Relaxed point defects in Ga2TeSe (Pmma)

Each is one defect in a periodic cell, named by the atoms that it adds and removes. Nearby atoms may have rearranged, and its site needn't be the most stable one. Unless it was free, the lattice is the bulk crystal's, which may come from another functional.

One Ga vacancy (Ga31Se16Te16, charge +1), relaxed in r2SCAN+rVV10:
63
Lattice="0 7.8442 -6.7574 0 -7.8442 -6.7574 -16.6655 0 0" pbc="T T T"
Te -6.624 0.003 -11.405
Te -1.553 0.004 -11.38
Ga -11.479 0.001 -10.772
Te -13.992 0.001 -9.705
Ga -5.318 -3.923 -9.087
Ga -2.873 -3.915 -9.076
Ga -5.318 0.009 -9.09
Ga -2.878 0.009 -9.081
Ga -5.318 3.931 -9.09
Ga -2.873 3.924 -9.077
Te -15.094 -3.886 -8.96
Te -15.09 3.887 -8.962
Te -10.077 -4.027 -8.8
Te -10.076 4.033 -8.8
Te -9.822 0.003 -8.722
Se -6.413 -5.88 -8.003
Se -1.768 -5.875 -8.005
Se -6.409 -1.955 -8.012
Se -1.768 -1.948 -8.014
Se -6.412 1.969 -8.01
Se -1.765 1.962 -8.012
Se -6.41 5.891 -8.004
Se -1.77 5.886 -8.005
Ga -13.613 -1.98 -7.888
Ga -13.615 1.98 -7.886
Ga -13.934 -5.881 -7.658
Ga -13.938 5.884 -7.657
Ga -11.508 -5.921 -7.606
Ga -11.188 -1.973 -7.608
Ga -11.189 1.978 -7.61
Ga -11.512 5.923 -7.605
Ga -5.297 -5.874 -5.807
Ga -2.868 -5.878 -5.802
Ga -5.317 -1.973 -5.806
Ga -2.885 -1.963 -5.82
Ga -5.317 1.982 -5.806
Ga -2.884 1.97 -5.82
Ga -5.297 5.879 -5.806
Ga -2.868 5.886 -5.801
Se -14.859 -1.838 -5.741
Se -14.86 1.838 -5.737
Se -14.995 -5.79 -5.528
Se -14.998 5.79 -5.525
Se -10.224 -1.982 -5.378
Se -10.227 1.988 -5.38
Se -10.533 -5.958 -5.312
Se -10.532 5.963 -5.315
Ga -13.925 -3.855 -4.589
Te -6.649 -3.932 -4.636
Te -1.563 -3.909 -4.63
Te -6.621 0.005 -4.635
Te -1.589 0.004 -4.641
Ga -13.926 3.856 -4.587
Te -6.65 3.939 -4.632
Te -1.563 3.917 -4.629
Ga -13.786 0 -4.499
Ga -11.348 0.002 -4.362
Ga -11.487 -3.861 -4.326
Ga -11.489 3.868 -4.327
Ga -5.31 0.007 -2.319
Ga -2.872 0.007 -2.31
Te -15.145 0.003 -2.208
Te -10.106 -0.001 -2.004

One Ga vacancy (Ga31Se16Te16, charge -1), relaxed in r2SCAN+rVV10:
63
Lattice="0 7.8442 -6.7574 0 -7.8442 -6.7574 -16.6655 0 0" pbc="T T T"
Te -6.685 0 -11.401
Te -1.574 0.002 -11.374
Ga -11.574 0.005 -10.772
Te -14.06 0.004 -9.584
Ga -5.372 -3.922 -9.078
Ga -2.931 -3.922 -9.082
Ga -5.386 0.002 -9.073
Ga -2.946 0.002 -9.088
Ga -5.372 3.925 -9.078
Ga -2.931 3.924 -9.083
Te -15.049 -3.857 -8.985
Te -15.051 3.866 -8.989
Te -9.954 -3.998 -8.808
Te -9.961 4.012 -8.806
Te -9.87 0.005 -8.744
Se -6.468 -5.883 -7.994
Se -1.812 -5.879 -8.009
Se -6.491 -1.965 -8.003
Se -1.831 -1.949 -8.012
Se -6.489 1.968 -8.003
Se -1.829 1.952 -8.012
Se -6.466 5.887 -7.993
Se -1.812 5.881 -8.01
Ga -13.561 -1.971 -7.84
Ga -13.565 1.982 -7.842
Ga -13.857 -5.833 -7.712
Ga -13.863 5.84 -7.712
Ga -11.438 -5.883 -7.645
Ga -11.154 -2.013 -7.581
Ga -11.158 2.022 -7.583
Ga -11.446 5.898 -7.646
Ga -5.336 -5.881 -5.799
Ga -2.906 -5.886 -5.799
Ga -5.379 -1.969 -5.801
Ga -2.95 -1.968 -5.812
Ga -5.377 1.972 -5.801
Ga -2.949 1.968 -5.812
Ga -5.333 5.883 -5.798
Ga -2.903 5.889 -5.799
Se -14.835 -1.845 -5.713
Se -14.836 1.854 -5.713
Se -14.869 -5.798 -5.571
Se -14.879 5.802 -5.573
Se -10.098 -1.973 -5.378
Se -10.103 1.986 -5.379
Se -10.525 -5.979 -5.31
Se -10.531 5.99 -5.312
Ga -13.845 -3.87 -4.603
Te -6.699 -3.939 -4.63
Te -1.606 -3.909 -4.633
Te -6.687 0.002 -4.618
Te -1.635 0 -4.639
Ga -13.849 3.88 -4.601
Te -6.698 3.942 -4.63
Te -1.606 3.91 -4.633
Ga -13.717 0.004 -4.53
Ga -11.273 0.006 -4.379
Ga -11.411 -3.834 -4.331
Ga -11.415 3.846 -4.326
Ga -5.36 0.002 -2.307
Ga -2.924 0.001 -2.31
Te -15.053 0.005 -2.223
Te -10.045 0.005 -2.004

One Ga vacancy (Ga31Se16Te16, charge -3), relaxed in r2SCAN+rVV10:
63
Lattice="0 7.8442 -6.7574 0 -7.8442 -6.7574 -16.6655 0 0" pbc="T T T"
Te -6.726 0.002 -11.376
Te -1.57 0.001 -11.377
Ga -12.365 0.004 -11.305
Ga -5.377 -3.92 -9.079
Ga -2.932 -3.92 -9.078
Ga -5.371 0.002 -9.077
Ga -2.924 0.002 -9.078
Ga -5.377 3.922 -9.079
Ga -2.931 3.923 -9.077
Te -14.798 0.002 -9.031
Te -10.135 0.01 -9.016
Te -14.98 -3.907 -8.916
Te -9.981 -3.904 -8.91
Te -14.976 3.919 -8.919
Te -9.976 3.917 -8.913
Se -6.475 -5.881 -7.983
Se -1.822 -5.881 -7.991
Se -6.483 -1.953 -7.999
Se -1.813 -1.957 -8.002
Se -6.484 1.957 -8
Se -1.813 1.959 -8.001
Se -6.475 5.883 -7.983
Se -1.822 5.884 -7.989
Ga -13.7 -1.918 -7.709
Ga -11.267 -1.917 -7.705
Ga -13.699 1.929 -7.713
Ga -11.266 1.936 -7.705
Ga -13.698 -5.822 -7.633
Ga -11.267 -5.826 -7.64
Ga -13.699 5.834 -7.628
Ga -11.267 5.834 -7.638
Ga -5.365 -5.889 -5.774
Ga -2.927 -5.887 -5.779
Ga -5.366 -1.974 -5.796
Ga -2.934 -1.973 -5.799
Ga -5.366 1.976 -5.797
Ga -2.933 1.975 -5.798
Ga -5.364 5.893 -5.774
Ga -2.927 5.889 -5.777
Se -14.794 -5.828 -5.505
Se -10.173 -5.828 -5.5
Se -14.837 -1.919 -5.506
Se -10.125 -1.926 -5.502
Se -14.833 1.929 -5.506
Se -10.126 1.934 -5.501
Se -14.795 5.836 -5.5
Se -10.169 5.836 -5.501
Te -6.72 -3.925 -4.626
Te -1.581 -3.921 -4.623
Te -6.682 0.001 -4.621
Te -1.617 0.001 -4.618
Te -6.719 3.928 -4.626
Te -1.58 3.922 -4.622
Ga -13.712 -3.922 -4.514
Ga -11.265 -3.917 -4.503
Ga -11.263 0.004 -4.451
Ga -13.712 3.931 -4.509
Ga -11.264 3.927 -4.502
Ga -13.706 0.004 -4.447
Ga -5.373 0.001 -2.299
Ga -2.935 0.001 -2.299
Te -14.937 0.005 -2.088
Te -10.019 0.003 -2.096

One Ga vacancy (Ga31Se16Te16, charge -2, atomic moments summing to 0.7 μB), relaxed in r2SCAN+rVV10:
63
Lattice="0 7.8442 -6.7574 0 -7.8442 -6.7574 -16.6655 0 0" pbc="T T T"
Te -6.726 0.002 -11.379
Te -1.568 0.001 -11.379
Ga -12.392 0.003 -11.186
Ga -5.375 -3.916 -9.076
Ga -2.928 -3.917 -9.079
Te -14.686 0.001 -9.061
Ga -5.371 0.002 -9.079
Ga -2.924 0.002 -9.079
Ga -5.375 3.918 -9.077
Ga -2.928 3.921 -9.078
Te -10.224 0.005 -9.028
Te -15.052 -3.904 -8.913
Te -9.915 -3.906 -8.893
Te -15.046 3.915 -8.911
Te -9.916 3.917 -8.896
Se -6.472 -5.88 -7.988
Se -1.821 -5.879 -7.994
Se -6.483 -1.951 -7.999
Se -1.813 -1.955 -8.002
Se -6.484 1.955 -8
Se -1.812 1.959 -8.002
Se -6.471 5.882 -7.989
Se -1.822 5.883 -7.992
Ga -13.698 -5.814 -7.709
Ga -11.275 -5.824 -7.709
Ga -13.697 -1.975 -7.703
Ga -11.269 -1.97 -7.697
Ga -13.698 1.98 -7.703
Ga -11.269 1.981 -7.697
Ga -13.698 5.828 -7.708
Ga -11.275 5.836 -7.71
Ga -5.361 -5.894 -5.781
Ga -2.928 -5.893 -5.785
Ga -5.362 -1.969 -5.799
Ga -2.932 -1.967 -5.8
Ga -5.363 1.972 -5.8
Ga -2.932 1.97 -5.801
Ga -5.362 5.897 -5.781
Ga -2.929 5.895 -5.782
Se -14.575 -5.924 -5.467
Se -10.393 -5.928 -5.456
Se -14.851 -1.929 -5.522
Se -10.114 -1.936 -5.514
Se -14.848 1.939 -5.519
Se -10.114 1.945 -5.514
Se -14.574 5.933 -5.465
Se -10.391 5.935 -5.457
Te -6.704 -3.928 -4.63
Te -1.592 -3.925 -4.63
Te -6.679 0.002 -4.623
Te -1.616 0.002 -4.618
Te -6.703 3.93 -4.629
Te -1.59 3.927 -4.629
Ga -13.709 -3.887 -4.47
Ga -11.269 -3.883 -4.451
Ga -13.714 0.004 -4.455
Ga -11.263 0.004 -4.463
Ga -13.707 3.898 -4.466
Ga -11.267 3.892 -4.448
Ga -5.371 0.002 -2.303
Ga -2.932 0.002 -2.3
Te -14.969 0.006 -2.11
Te -9.995 0.005 -2.122

One Te vacancy (Ga32Se16Te15, charge +2), relaxed in r2SCAN+rVV10:
63
Lattice="0 7.8442 -6.7574 0 -7.8442 -6.7574 -16.6655 0 0" pbc="T T T"
Ga -13.577 -0.002 -11.643
Te -6.696 -0.002 -11.379
Te -1.652 -0.002 -11.366
Ga -11.165 -0.002 -11.231
Ga -5.398 -3.924 -9.07
Ga -2.957 -3.918 -9.063
Ga -5.396 -0.001 -9.057
Ga -2.96 -0.002 -9.054
Ga -5.398 3.921 -9.07
Ga -2.957 3.915 -9.064
Te -9.926 -3.953 -8.897
Te -15.134 -3.849 -8.907
Te -9.956 -0.001 -8.895
Te -15.135 3.845 -8.906
Te -9.925 3.951 -8.897
Se -6.511 -5.883 -7.997
Se -1.841 -5.881 -7.996
Se -6.514 -1.962 -7.999
Se -1.836 -1.958 -7.998
Se -6.514 1.959 -7.998
Se -1.837 1.955 -7.998
Se -6.51 5.881 -7.997
Se -1.84 5.878 -7.998
Ga -13.771 -5.875 -7.738
Ga -11.321 -5.866 -7.72
Ga -11.158 -1.985 -7.701
Ga -11.158 1.984 -7.701
Ga -13.771 5.871 -7.738
Ga -11.321 5.865 -7.72
Ga -13.557 -2.333 -7.507
Ga -13.557 2.33 -7.508
Ga -5.389 -5.878 -5.804
Ga -2.96 -5.884 -5.798
Ga -5.391 -1.969 -5.803
Ga -2.962 -1.966 -5.807
Ga -5.391 1.968 -5.802
Ga -2.962 1.963 -5.806
Ga -5.389 5.875 -5.804
Ga -2.96 5.882 -5.8
Se -14.903 -5.905 -5.487
Se -10.161 -5.862 -5.538
Se -14.882 -1.957 -5.535
Se -10.146 -1.967 -5.484
Se -14.881 1.954 -5.535
Se -10.145 1.964 -5.484
Se -14.905 5.902 -5.488
Se -10.16 5.859 -5.537
Te -6.71 -3.926 -4.624
Te -1.647 -3.921 -4.62
Te -6.69 -0.001 -4.619
Te -1.657 -0.002 -4.622
Te -6.712 3.924 -4.623
Te -1.648 3.92 -4.62
Ga -13.713 -0.001 -4.462
Ga -11.277 -0.001 -4.451
Ga -13.729 -3.941 -4.427
Ga -11.274 -3.929 -4.428
Ga -13.728 3.94 -4.429
Ga -11.274 3.926 -4.429
Ga -5.391 -0.001 -2.296
Ga -2.952 -0.001 -2.299
Te -15.097 -0.002 -2.174
Te -10.015 -0.001 -2.116

One Te vacancy (Ga32Se16Te15, charge -2), relaxed in r2SCAN+rVV10:
63
Lattice="0 7.8442 -6.7574 0 -7.8442 -6.7574 -16.6655 0 0" pbc="T T T"
Te -6.67 -0.001 -11.396
Te -1.608 -0.001 -11.363
Ga -11.384 -0.002 -11.316
Ga -13.871 0.089 -10.715
Ga -5.372 -3.925 -9.08
Ga -2.927 -3.919 -9.079
Ga -5.386 -0.002 -9.06
Ga -2.95 -0.002 -9.06
Ga -5.371 3.92 -9.079
Ga -2.927 3.916 -9.077
Te -9.836 -0.016 -9.005
Te -10.027 -3.898 -8.943
Te -14.921 -3.597 -8.864
Te -10.053 3.869 -8.936
Te -14.925 3.607 -8.844
Se -6.484 -5.883 -7.998
Se -1.813 -5.877 -7.997
Se -6.483 -1.971 -7.992
Se -1.824 -1.952 -7.994
Se -1.824 1.948 -7.995
Se -6.484 1.966 -7.993
Se -6.485 5.877 -7.999
Se -1.814 5.875 -7.996
Ga -11.334 -1.85 -7.8
Ga -13.779 1.231 -7.799
Ga -11.357 1.806 -7.819
Ga -11.323 -5.841 -7.727
Ga -13.754 -5.74 -7.676
Ga -13.764 -1.324 -7.665
Ga -13.765 5.767 -7.651
Ga -11.333 5.832 -7.732
Ga -5.358 -5.867 -5.8
Ga -2.926 -5.873 -5.793
Ga -5.364 -1.974 -5.792
Ga -2.935 -1.964 -5.788
Ga -5.365 1.97 -5.793
Ga -2.934 1.965 -5.788
Ga -5.359 5.864 -5.801
Ga -2.926 5.87 -5.792
Se -10.114 -5.827 -5.595
Se -10.19 -1.932 -5.558
Se -10.211 1.918 -5.576
Se -10.12 5.82 -5.601
Se -14.843 -5.85 -5.521
Se -14.81 1.93 -5.488
Se -14.816 5.915 -5.473
Se -14.834 -1.941 -5.431
Te -6.715 -3.923 -4.621
Te -1.587 -3.919 -4.621
Te -6.684 -0.002 -4.621
Te -1.613 0 -4.611
Te -6.716 3.918 -4.622
Te -1.581 3.917 -4.621
Ga -11.295 -3.926 -4.531
Ga -11.327 -0.007 -4.471
Ga -11.294 3.916 -4.532
Ga -13.734 3.953 -4.471
Ga -13.734 -3.947 -4.444
Ga -13.76 0.01 -4.372
Ga -5.372 -0.003 -2.302
Ga -2.932 -0.001 -2.296
Te -15.007 0.012 -2.056
Te -10.046 -0.005 -2.136

One Te vacancy (Ga32Se16Te15, charge +1, atomic moments summing to 0.6 μB), relaxed in r2SCAN+rVV10:
63
Lattice="0 7.8442 -6.7574 0 -7.8442 -6.7574 -16.6655 0 0" pbc="T T T"
Ga -13.524 -0.002 -11.479
Te -6.705 -0.001 -11.387
Te -1.676 -0.002 -11.362
Ga -11.092 -0.002 -11.143
Ga -5.404 -3.926 -9.072
Ga -2.961 -3.916 -9.069
Ga -5.424 -0.002 -9.054
Ga -2.993 -0.001 -9.054
Ga -5.405 3.923 -9.072
Ga -2.961 3.913 -9.069
Te -10.019 -3.914 -8.88
Te -14.929 -3.689 -8.87
Te -9.783 -0.001 -8.881
Te -14.929 3.687 -8.871
Te -10.019 3.912 -8.878
Se -6.526 -5.878 -7.995
Se -1.863 -5.881 -7.993
Se -6.522 -1.971 -7.992
Se -1.861 -1.949 -7.996
Se -1.861 1.946 -7.996
Se -6.521 1.968 -7.992
Se -6.525 5.875 -7.995
Se -1.862 5.878 -7.994
Ga -13.691 -1.435 -7.751
Ga -13.691 1.433 -7.751
Ga -11.316 -5.894 -7.715
Ga -13.753 -5.823 -7.738
Ga -11.243 -1.881 -7.729
Ga -11.242 1.878 -7.728
Ga -13.752 5.82 -7.738
Ga -11.316 5.892 -7.715
Ga -5.404 -5.871 -5.802
Ga -2.973 -5.873 -5.794
Ga -5.404 -1.969 -5.795
Ga -2.975 -1.969 -5.8
Ga -5.404 1.967 -5.794
Ga -2.975 1.966 -5.799
Ga -5.403 5.869 -5.801
Ga -2.973 5.871 -5.796
Se -14.823 -5.919 -5.467
Se -10.156 -5.864 -5.532
Se -14.79 -1.899 -5.549
Se -10.179 -1.936 -5.507
Se -14.79 1.896 -5.548
Se -10.178 1.933 -5.507
Se -14.824 5.917 -5.468
Se -10.156 5.861 -5.532
Te -6.733 -3.922 -4.619
Te -1.642 -3.919 -4.617
Te -6.716 -0.001 -4.621
Te -1.676 -0.002 -4.616
Te -6.734 3.921 -4.618
Te -1.642 3.918 -4.619
Ga -13.712 -3.902 -4.465
Ga -11.276 -3.908 -4.462
Ga -13.713 3.899 -4.465
Ga -11.276 3.904 -4.463
Ga -13.728 -0.002 -4.372
Ga -11.288 -0.001 -4.389
Ga -5.415 -0.001 -2.296
Ga -2.976 -0.002 -2.297
Te -15.092 -0.002 -2.106
Te -9.955 0 -2.097

One Te vacancy (Ga32Se16Te15, charge -1, atomic moments summing to 0.6 μB), loosely relaxed in r2SCAN+rVV10:
63
Lattice="0 7.8442 -6.7574 0 -7.8442 -6.7574 -16.6655 0 0" pbc="T T T"
Te -6.661 -0.001 -11.399
Te -1.615 0 -11.36
Ga -11.249 0.002 -11.192
Ga -13.723 0.065 -10.889
Ga -5.362 -3.924 -9.075
Ga -2.918 -3.918 -9.074
Ga -5.383 0 -9.059
Ga -2.946 -0.001 -9.056
Ga -5.363 3.922 -9.072
Ga -2.919 3.917 -9.073
Te -10.062 -3.909 -8.916
Te -14.948 -3.673 -8.868
Te -9.792 -0.021 -8.942
Te -14.947 3.668 -8.856
Te -10.077 3.887 -8.907
Se -6.479 -5.88 -7.997
Se -1.808 -5.876 -7.993
Se -6.476 -1.971 -7.99
Se -1.815 -1.95 -7.995
Se -1.816 1.949 -7.995
Se -6.478 1.969 -7.99
Se -6.48 5.879 -7.996
Se -1.808 5.877 -7.994
Ga -13.771 1.274 -7.878
Ga -11.329 -1.855 -7.775
Ga -13.762 -1.37 -7.775
Ga -11.349 1.812 -7.798
Ga -11.344 -5.87 -7.711
Ga -13.774 -5.795 -7.673
Ga -13.779 5.808 -7.664
Ga -11.349 5.865 -7.713
Ga -5.351 -5.867 -5.801
Ga -2.923 -5.873 -5.793
Ga -5.357 -1.971 -5.791
Ga -2.929 -1.965 -5.793
Ga -5.357 1.97 -5.791
Ga -2.93 1.965 -5.792
Ga -5.35 5.865 -5.801
Ga -2.921 5.872 -5.793
Se -14.829 1.899 -5.577
Se -10.223 1.928 -5.563
Se -14.836 -5.892 -5.462
Se -10.174 -5.849 -5.547
Se -14.847 -1.908 -5.532
Se -10.204 -1.935 -5.544
Se -10.181 5.852 -5.547
Se -14.81 5.939 -5.433
Te -6.697 -3.923 -4.617
Te -1.59 -3.919 -4.621
Te -6.673 0 -4.616
Te -1.616 0 -4.614
Te -6.701 3.921 -4.619
Te -1.587 3.918 -4.622
Ga -13.764 -3.898 -4.463
Ga -11.328 -3.9 -4.501
Ga -11.338 -0.002 -4.456
Ga -13.764 3.903 -4.485
Ga -11.329 3.896 -4.504
Ga -13.776 0.01 -4.409
Ga -5.364 -0.001 -2.297
Ga -2.924 0 -2.294
Te -15.055 0.007 -2.087
Te -10.038 -0.003 -2.13

One Se vacancy (Ga32Se15Te16, charge +2), relaxed in r2SCAN+rVV10:
63
Lattice="0 7.8442 -6.7574 0 -7.8442 -6.7574 -16.6655 0 0" pbc="T T T"
Te -6.706 0.001 -11.389
Te -1.662 0.007 -11.4
Ga -11.175 -0.021 -11.203
Ga -13.585 -0.413 -10.997
Ga -5.413 -3.923 -9.078
Ga -2.973 -3.917 -9.078
Ga -5.394 0.003 -9.068
Ga -2.953 0.001 -9.069
Ga -5.394 3.925 -9.082
Ga -2.951 3.918 -9.083
Te -9.916 -3.899 -8.906
Te -15.091 0 -8.91
Te -9.942 0.003 -8.875
Te -15.1 3.91 -8.915
Te -9.932 3.92 -8.882
Te -15.098 -3.937 -8.835
Ga -13.552 -5.88 -8.113
Se -6.529 -5.885 -8.009
Se -1.867 -5.878 -8.007
Se -6.509 -1.956 -8.002
Se -1.843 -1.964 -8.01
Se -6.508 1.966 -8.01
Se -1.839 1.961 -8.003
Se -6.517 5.877 -8.005
Se -1.85 5.884 -8.008
Ga -11.146 -5.889 -7.742
Ga -13.706 -1.976 -7.708
Ga -11.272 -1.967 -7.721
Ga -13.715 1.96 -7.731
Ga -11.283 1.967 -7.717
Ga -13.705 5.877 -7.713
Ga -11.271 5.876 -7.717
Ga -5.412 -5.875 -5.813
Ga -2.991 -5.878 -5.813
Ga -5.398 -1.968 -5.802
Ga -2.971 -1.969 -5.817
Ga -5.396 1.967 -5.81
Ga -2.968 1.97 -5.809
Ga -5.398 5.877 -5.809
Ga -2.971 5.879 -5.812
Se -10.166 -5.889 -5.515
Se -14.865 -1.895 -5.507
Se -10.159 -1.931 -5.525
Se -14.898 1.959 -5.543
Se -10.161 1.961 -5.521
Se -14.858 5.806 -5.506
Se -10.152 5.859 -5.524
Te -6.726 -3.921 -4.628
Te -1.647 -3.93 -4.648
Te -6.708 0.002 -4.633
Te -1.674 -0.003 -4.63
Te -6.72 3.92 -4.636
Te -1.652 3.927 -4.628
Ga -13.725 0.078 -4.453
Ga -11.171 -3.907 -4.446
Ga -11.272 0.024 -4.44
Ga -13.725 3.835 -4.437
Ga -11.269 3.902 -4.439
Ga -13.583 -3.511 -4.235
Ga -5.411 -0.002 -2.311
Ga -2.973 0.001 -2.307
Te -15.082 0.008 -2.08
Te -9.92 -0.036 -2.146

One Se vacancy (Ga32Se15Te16, charge -2), loosely relaxed in r2SCAN+rVV10:
63
Lattice="0 7.8442 -6.7574 0 -7.8442 -6.7574 -16.6655 0 0" pbc="T T T"
Ga -13.803 0.099 -11.695
Te -6.691 -0.006 -11.388
Te -1.615 0.006 -11.399
Ga -11.341 -0.012 -11.209
Te -14.944 0.038 -9.154
Te -14.948 3.873 -9.153
Ga -5.371 -3.923 -9.08
Ga -2.929 -3.917 -9.08
Ga -5.37 -0.002 -9.071
Ga -2.928 0.002 -9.071
Ga -5.374 3.923 -9.083
Ga -2.929 3.919 -9.084
Te -9.951 -0.021 -8.879
Te -9.937 3.933 -8.875
Te -14.948 -4.012 -8.773
Te -10.085 -3.982 -8.808
Se -6.49 -5.883 -8.009
Se -1.83 -5.883 -8
Se -6.483 -1.964 -8.005
Se -1.811 -1.956 -8.005
Se -6.48 1.961 -8.002
Se -1.815 1.962 -8.005
Se -6.484 5.884 -8.004
Se -1.812 5.872 -8.004
Ga -13.744 -1.891 -7.816
Ga -13.699 1.956 -7.837
Ga -13.745 5.806 -7.819
Ga -11.31 -1.925 -7.675
Ga -11.262 1.959 -7.728
Ga -11.31 5.834 -7.682
Ga -11.482 -5.887 -7.479
Ga -13.868 -5.878 -6.745
Ga -5.384 -5.874 -5.804
Ga -2.955 -5.876 -5.804
Ga -5.366 -1.966 -5.802
Ga -2.934 -1.963 -5.806
Ga -5.366 1.969 -5.798
Ga -2.935 1.969 -5.799
Ga -5.367 5.872 -5.802
Ga -2.935 5.869 -5.804
Se -14.84 -1.796 -5.584
Se -14.801 1.962 -5.59
Se -14.833 5.714 -5.581
Se -10.144 -1.917 -5.494
Se -10.163 1.955 -5.506
Se -10.144 5.839 -5.501
Se -10.062 -5.882 -5.422
Ga -13.798 -4.016 -4.93
Te -6.712 -3.915 -4.629
Te -1.598 -3.929 -4.641
Te -6.691 0.001 -4.625
Te -1.609 0.001 -4.626
Te -6.711 3.921 -4.623
Te -1.592 3.921 -4.624
Ga -11.338 -3.908 -4.436
Ga -11.292 0.007 -4.421
Ga -13.728 0.05 -4.42
Ga -13.726 3.869 -4.402
Ga -11.287 3.911 -4.425
Ga -5.368 0 -2.311
Ga -2.928 -0.007 -2.31
Te -14.936 0.088 -2.026
Te -10.086 0.052 -2.046

One Se vacancy (Ga32Se15Te16, charge +1, atomic moments summing to 0.6 μB), loosely relaxed in r2SCAN+rVV10:
63
Lattice="0 7.8442 -6.7574 0 -7.8442 -6.7574 -16.6655 0 0" pbc="T T T"
Ga -13.654 0.041 -11.426
Te -6.708 -0.009 -11.386
Te -1.668 0.013 -11.407
Ga -11.169 0.052 -11.274
Ga -5.412 -3.92 -9.081
Ga -2.969 -3.913 -9.082
Te -14.98 0.041 -9.069
Ga -5.398 -0.001 -9.067
Ga -2.956 0.002 -9.076
Te -14.986 3.872 -9.07
Ga -5.395 3.926 -9.081
Ga -2.95 3.919 -9.087
Te -9.984 -3.923 -8.878
Te -9.979 0.014 -8.911
Te -9.969 3.907 -8.917
Te -14.956 -4.028 -8.704
Se -6.528 -5.884 -8.015
Se -1.884 -5.882 -8.005
Se -6.517 -1.958 -8.004
Se -1.848 -1.957 -8.012
Se -6.505 1.965 -8.009
Se -1.854 1.96 -8.003
Se -6.518 5.877 -8.005
Se -1.852 5.879 -8.011
Ga -13.727 -1.912 -7.762
Ga -13.728 5.823 -7.764
Ga -11.301 -1.939 -7.746
Ga -13.725 1.959 -7.743
Ga -11.297 1.967 -7.711
Ga -11.302 5.849 -7.744
Ga -11.266 -5.88 -7.647
Ga -13.689 -5.878 -7.105
Ga -5.427 -5.876 -5.812
Ga -3.006 -5.877 -5.814
Ga -5.397 -1.962 -5.806
Ga -2.965 -1.965 -5.815
Ga -5.398 1.966 -5.804
Ga -2.964 1.97 -5.801
Ga -5.395 5.87 -5.809
Ga -2.962 5.871 -5.812
Se -9.975 -5.888 -5.536
Se -14.775 -1.908 -5.507
Se -10.199 -1.931 -5.537
Se -14.859 1.957 -5.529
Se -10.164 1.962 -5.523
Se -14.78 5.823 -5.51
Se -10.195 5.854 -5.537
Ga -13.657 -3.98 -4.668
Te -1.65 -3.937 -4.652
Te -6.726 -3.913 -4.626
Te -6.722 0 -4.634
Te -1.655 -0.004 -4.63
Te -6.732 3.921 -4.633
Te -1.635 3.926 -4.621
Ga -11.172 -3.98 -4.518
Ga -11.282 0.026 -4.43
Ga -13.724 0.076 -4.363
Ga -13.725 3.842 -4.362
Ga -11.284 3.899 -4.429
Ga -5.411 -0.004 -2.315
Ga -2.971 -0.007 -2.318
Te -9.995 -0.001 -2.114
Te -14.945 0.103 -1.941

One Se vacancy (Ga32Se15Te16, charge -1, atomic moments summing to 0.6 μB), loosely relaxed in r2SCAN+rVV10:
63
Lattice="0 7.8442 -6.7574 0 -7.8442 -6.7574 -16.6655 0 0" pbc="T T T"
Ga -13.752 0.119 -11.61
Te -6.677 -0.01 -11.384
Te -1.622 0.01 -11.397
Ga -11.281 0.03 -11.258
Ga -5.379 -3.924 -9.077
Ga -2.936 -3.916 -9.079
Te -14.962 0.048 -9.132
Ga -5.365 -0.004 -9.065
Ga -2.925 0.002 -9.067
Te -14.97 3.873 -9.133
Ga -5.365 3.923 -9.076
Ga -2.922 3.916 -9.082
Te -9.997 -0.004 -8.906
Te -9.984 3.925 -8.902
Te -10.058 -3.964 -8.838
Te -14.959 -4.022 -8.73
Se -6.497 -5.884 -8.008
Se -1.841 -5.883 -8.001
Se -6.485 -1.962 -8.001
Se -1.81 -1.959 -8.006
Se -6.475 1.96 -8.002
Se -1.81 1.961 -8
Se -6.486 5.878 -8.001
Se -1.811 5.873 -8.003
Ga -13.754 -1.891 -7.791
Ga -13.724 1.965 -7.798
Ga -13.757 5.81 -7.793
Ga -11.326 -1.937 -7.714
Ga -11.294 1.964 -7.715
Ga -11.329 5.849 -7.713
Ga -11.419 -5.886 -7.552
Ga -13.804 -5.88 -6.868
Ga -5.386 -5.875 -5.807
Ga -2.96 -5.876 -5.804
Ga -5.36 -1.964 -5.804
Ga -2.93 -1.966 -5.807
Ga -5.362 1.967 -5.798
Ga -2.932 1.966 -5.799
Ga -5.362 5.867 -5.803
Ga -2.933 5.871 -5.805
Se -14.846 1.959 -5.565
Se -10.019 -5.883 -5.48
Se -14.824 -1.851 -5.543
Se -10.188 -1.926 -5.519
Se -10.173 1.958 -5.513
Se -14.82 5.774 -5.542
Se -10.186 5.847 -5.521
Ga -13.752 -4.037 -4.847
Te -6.696 -3.913 -4.623
Te -1.602 -3.932 -4.642
Te -6.686 0 -4.629
Te -1.616 -0.004 -4.62
Te -6.707 3.918 -4.624
Te -1.6 3.922 -4.622
Ga -11.281 -3.952 -4.489
Ga -11.305 0.016 -4.43
Ga -13.74 0.064 -4.391
Ga -13.739 3.856 -4.386
Ga -11.302 3.905 -4.427
Ga -5.378 -0.002 -2.308
Ga -2.937 -0.011 -2.306
Te -10.063 0.031 -2.081
Te -14.954 0.101 -1.975
